Relaxed surfaces of Tl4Nb4O13 (F-43m)

Miller indices refer to the conventional cell with roughly a = 10.8 Å. A slab's termination, or an adsorbate's site, needn't be the most stable one. Unless it was free, the lattice is the bulk crystal's, which may come from another functional.

A (110) slab (8 Nb, 26 O and 8 Tl atoms), relaxed in RPBE with the first 12 atoms held:
42
Lattice="7.6539 0 0 0 10.8242 0 0 0 23.4449" pbc="T T F"
O 1.408 5.412 11.217
O 6.246 5.412 11.217
O 2.42 8.118 11.216
O 5.234 8.118 11.216
Tl 3.827 4.029 11.68
Nb 0 4.061 11.719
Nb 3.827 9.473 11.726
Tl 0 9.441 11.765
O 2.419 0 12.228
O 5.235 0 12.228
O 1.407 2.706 12.229
O 6.247 2.706 12.229
O 2.267 9.792 7.086
O 5.387 9.792 7.086
Nb 3.827 9.084 7.913
Tl 0 9.205 7.886
O 2.499 7.496 8.304
O 5.155 7.496 8.304
Tl 1.892 1.485 9.068
Tl 5.762 1.485 9.068
O 0 10.784 9.334
O 0 7.224 9.515
O 3.827 9.958 9.558
O 3.827 5.964 10.033
Nb 2.019 6.806 9.99
Nb 5.635 6.806 9.99
O 0 3.305 10.088
O 0 0.552 13.412
O 3.827 8.717 13.357
Nb 1.808 1.394 13.454
Nb 5.845 1.394 13.454
O 3.827 1.812 13.93
O 0 4.545 13.886
O 3.827 5.372 14.111
Tl 1.935 6.897 14.376
Tl 5.719 6.897 14.376
O 1.328 2.084 15.141
O 6.326 2.084 15.141
Nb 0 3.671 15.532
Tl 3.827 3.793 15.559
O 1.56 4.38 16.358
O 6.094 4.38 16.358

A (110) slab with Cl added as an adsorbate (1 Cl, 8 Nb, 26 O and 8 Tl atoms), relaxed in RPBE with the first 27 atoms held:
43
Lattice="7.6539 0 0 0 10.8242 0 0 0 23.4449" pbc="T T F"
O 2.266 9.794 5.836
O 5.387 9.794 5.836
Tl 0 9.203 6.635
Nb 3.827 9.085 6.662
O 2.499 7.497 7.054
O 5.155 7.497 7.054
Tl 1.892 1.484 7.811
Tl 5.762 1.484 7.811
O 0 10.786 8.08
O 0 7.225 8.263
O 3.827 9.959 8.308
Nb 2.019 6.806 8.741
Nb 5.635 6.806 8.741
O 0 3.305 8.838
O 3.827 5.964 8.782
O 1.408 5.412 9.967
O 6.246 5.412 9.967
O 2.42 8.118 9.966
O 5.234 8.118 9.966
Tl 3.827 4.029 10.43
Nb 0 4.061 10.469
Tl 0 9.441 10.515
Nb 3.827 9.473 10.476
O 2.419 0 10.978
O 5.235 0 10.978
O 1.407 2.706 10.979
O 6.247 2.706 10.979
O 3.818 8.713 12.092
Nb 1.742 1.377 12.218
Nb 5.728 1.438 12.232
O 0.024 0.519 12.262
O 3.872 1.713 12.578
O 7.605 4.67 12.565
O 3.635 5.106 13.181
Tl 1.77 6.708 13.424
Tl 5.532 6.713 13.461
O 6.367 2.177 13.875
O 1.505 2.277 13.865
Nb 7.511 3.828 14.253
Tl 3.415 3.648 14.692
O 6.112 4.702 15.029
O 1.306 4.642 15.146
Cl 3.847 2.254 16.578

A (110) slab (8 Nb, 26 O and 8 Tl atoms), relaxed in RPBE with the first 27 atoms held:
42
Lattice="7.6539 0 0 0 10.8242 0 0 0 23.4449" pbc="T T F"
O 2.266 9.794 5.836
O 5.387 9.794 5.836
Tl 0 9.203 6.635
Nb 3.827 9.085 6.662
O 2.499 7.497 7.054
O 5.155 7.497 7.054
Tl 1.892 1.484 7.811
Tl 5.762 1.484 7.811
O 0 10.786 8.08
O 0 7.225 8.263
O 3.827 9.959 8.308
Nb 2.019 6.806 8.741
Nb 5.635 6.806 8.741
O 0 3.305 8.838
O 3.827 5.964 8.782
O 1.408 5.412 9.967
O 6.246 5.412 9.967
O 2.42 8.118 9.966
O 5.234 8.118 9.966
Tl 3.827 4.029 10.43
Nb 0 4.061 10.469
Tl 0 9.441 10.515
Nb 3.827 9.473 10.476
O 2.419 0 10.978
O 5.235 0 10.978
O 1.407 2.706 10.979
O 6.247 2.706 10.979
O 3.811 8.764 12.103
Nb 1.789 1.375 12.194
Nb 5.702 1.413 12.18
O 0.061 0.618 12.365
O 3.879 1.785 12.359
O 7.548 4.618 12.649
Tl 0.67 7.217 13.234
O 6.108 2.11 13.977
O 1.796 2.212 13.981
Nb 6.608 3.956 14.2
O 5.055 4.899 14.438
Tl 2.258 4.164 14.46
O 2.399 6.182 14.474
Tl 4.5 7.366 14.671
O 0.1 4.273 15.571
